Relaxed point defects in Cs3Sb2Br9 (P-3m1)

Each is one defect in a periodic cell, named by the atoms that it adds and removes. Nearby atoms may have rearranged, and its site needn't be the most stable one. Unless it was free, the lattice is the bulk crystal's, which may come from another functional.

One interstitial H atom (Br36Cs12HSb8, charge +1), loosely relaxed in r2SCAN+rVV10:
57
Lattice="0 0 9.6683 15.6584 0 0 7.8292 13.5606 0" pbc="T T T"
Br 13.798 3.31 0.006
Br 5.885 3.381 0.042
Br 9.831 3.419 0.028
Br 7.813 6.778 0.02
Br 9.792 10.184 0.018
Cs 7.785 13.456 0.048
Br 19.533 13.538 0.048
Br 13.693 10.387 0.108
Cs 11.545 6.815 0.205
Sb 15.623 9.056 1.771
Sb 11.768 2.236 1.875
Sb 3.931 2.258 1.858
Sb 7.817 9.045 1.869
Br 17.559 7.771 3.126
Br 5.828 1.086 3.202
Cs 7.845 4.536 3.232
Cs 15.665 4.457 3.186
Br 15.781 11.242 3.211
Cs 11.686 11.292 3.222
Cs 19.613 11.278 3.183
Br 1.961 1.146 3.273
Br 13.689 1.093 3.328
Br 9.796 1.155 3.283
Br 3.979 4.484 3.321
Br 5.871 7.917 3.289
Br 9.744 7.927 3.349
Br 13.693 7.961 3.255
Br 7.812 11.291 3.298
Br 11.83 4.485 3.365
Br 17.579 5.576 6.318
Br 19.578 9.071 6.342
Cs 15.735 9.205 6.331
Br 15.778 2.117 6.444
Cs 3.997 2.247 6.439
Br 7.825 2.275 6.385
Br 5.88 5.647 6.424
Br 9.747 5.658 6.407
Br 13.483 5.869 6.407
Br 9.778 12.382 6.36
Br 21.524 12.436 6.412
Br 13.673 12.455 6.353
Br 17.642 12.452 6.364
Cs 11.673 2.181 6.511
Cs 7.835 9.042 6.487
Br 11.789 9.068 6.465
H 14.079 6.511 7.627
Sb 15.789 4.332 7.828
Sb 7.832 4.522 7.846
Sb 11.729 11.344 7.83
Sb 19.575 11.296 7.813
Br 15.217 6.912 9.238
Cs 7.85 0.04 9.6
Br 3.783 0.108 9.603
Br 17.636 3.649 9.599
Br 17.595 10.091 9.584
Cs 4.039 6.859 9.656
Br 5.87 10.17 9.666

One interstitial H atom (Br36Cs12HSb8, charge -1), loosely relaxed in r2SCAN+rVV10:
57
Lattice="0 0 9.6683 15.6584 0 0 7.8292 13.5606 0" pbc="T T T"
Br 13.609 3.41 0.001
Br 15.693 6.72 0.026
Cs 19.514 6.922 0
Br 9.573 3.283 0.081
Br 7.836 6.795 0.084
Br 13.684 10.057 0.122
Br 9.807 10.247 0.057
Cs 0.124 0.064 0.181
H 6.414 2.629 1.62
Sb 4.677 2.308 1.794
Sb 11.665 2.26 1.835
Sb 7.819 9.091 1.847
Sb 15.69 8.949 1.88
Br 1.914 1.106 3.212
Cs 15.782 4.352 3.208
Br 4.366 4.512 3.229
Br 5.817 8.049 3.223
Cs 11.619 11.313 3.208
Cs 19.566 11.318 3.189
Br 9.734 1.115 3.293
Br 13.602 1.139 3.291
Br 11.753 4.516 3.258
Cs 8.044 4.649 3.288
Br 13.757 7.837 3.299
Br 17.659 7.802 3.292
Br 9.742 7.969 3.346
Br 15.735 11.19 3.321
Br 7.777 11.328 3.315
Br 5.754 0.731 3.621
Cs 3.68 2.144 6.236
Br 6.187 6.003 6.19
Br 7.775 2.376 6.325
Br 13.735 5.602 6.342
Br 17.671 5.532 6.4
Br 11.771 9.007 6.431
Br 19.55 9.082 6.368
Br 9.907 12.413 6.433
Br 21.534 12.433 6.385
Br 17.661 12.481 6.376
Br 15.574 2.174 6.453
Cs 11.739 2.299 6.484
Br 9.921 5.637 6.496
Cs 15.681 8.889 6.479
Cs 7.95 9.176 6.514
Br 13.885 12.21 6.474
Sb 7.756 4.601 7.776
Sb 19.588 11.328 7.809
Sb 15.705 4.422 7.878
Sb 11.857 11.281 7.885
Br 5.29 3.81 8.867
Br 4.235 0.031 9.539
Br 17.524 3.317 9.627
Br 5.907 10.218 9.63
Br 17.603 10.175 9.639
Br 11.767 0.009 9.66
Cs 11.759 6.754 9.651
Cs 15.75 13.458 9.667

One interstitial H atom (Br36Cs12HSb8, atomic moments summing to 0.5 μB), loosely relaxed in r2SCAN+rVV10:
57
Lattice="0 0 9.6683 15.6584 0 0 7.8292 13.5606 0" pbc="T T T"
Br 5.906 3.379 0.035
Br 9.839 3.435 0.03
Br 7.807 6.791 0.032
Br 9.772 10.207 0.04
Br 19.533 13.536 0.045
Cs 0.017 0.002 0.052
Cs 7.815 0.056 0.066
Br 13.684 10.355 0.096
Cs 11.561 6.824 0.168
Br 2.065 3.483 0.258
Sb 15.623 9.006 1.719
Sb 11.799 2.244 1.85
Sb 3.962 2.275 1.887
Sb 7.806 9.053 1.867
Br 17.562 7.737 3.094
Cs 7.821 4.46 3.233
Br 13.678 7.96 3.203
Br 15.783 11.194 3.201
Cs 19.595 11.282 3.175
Cs 11.749 11.377 3.217
Br 6.003 1.013 3.324
Br 2.009 1.108 3.298
Br 13.718 1.105 3.311
Br 9.843 1.156 3.31
Cs 15.701 4.417 3.253
Br 11.817 4.497 3.324
Br 5.868 7.909 3.294
Br 9.743 7.938 3.329
Br 7.802 11.302 3.3
Br 4.023 4.501 3.36
Br 13.203 6.021 6.239
Br 17.627 5.618 6.309
Br 19.571 9.085 6.328
Cs 15.719 9.161 6.313
Br 15.846 2.035 6.428
Cs 3.989 2.252 6.439
Br 7.847 2.27 6.437
Br 5.859 5.64 6.449
Br 9.668 5.673 6.351
Br 11.708 9.153 6.41
Br 9.778 12.404 6.37
Br 13.688 12.441 6.398
Br 21.527 12.441 6.409
Br 17.64 12.466 6.369
Cs 11.759 2.249 6.518
Cs 7.82 9.051 6.487
H 13.904 6.52 7.444
Sb 15.794 4.319 7.734
Sb 19.57 11.306 7.809
Sb 11.717 11.375 7.84
Sb 7.817 4.521 7.86
Br 15.252 6.871 9.242
Br 3.825 0.122 9.603
Cs 3.949 6.751 9.645
Br 17.595 10.095 9.562
Br 13.76 3.339 9.667
Br 21.514 10.161 9.657
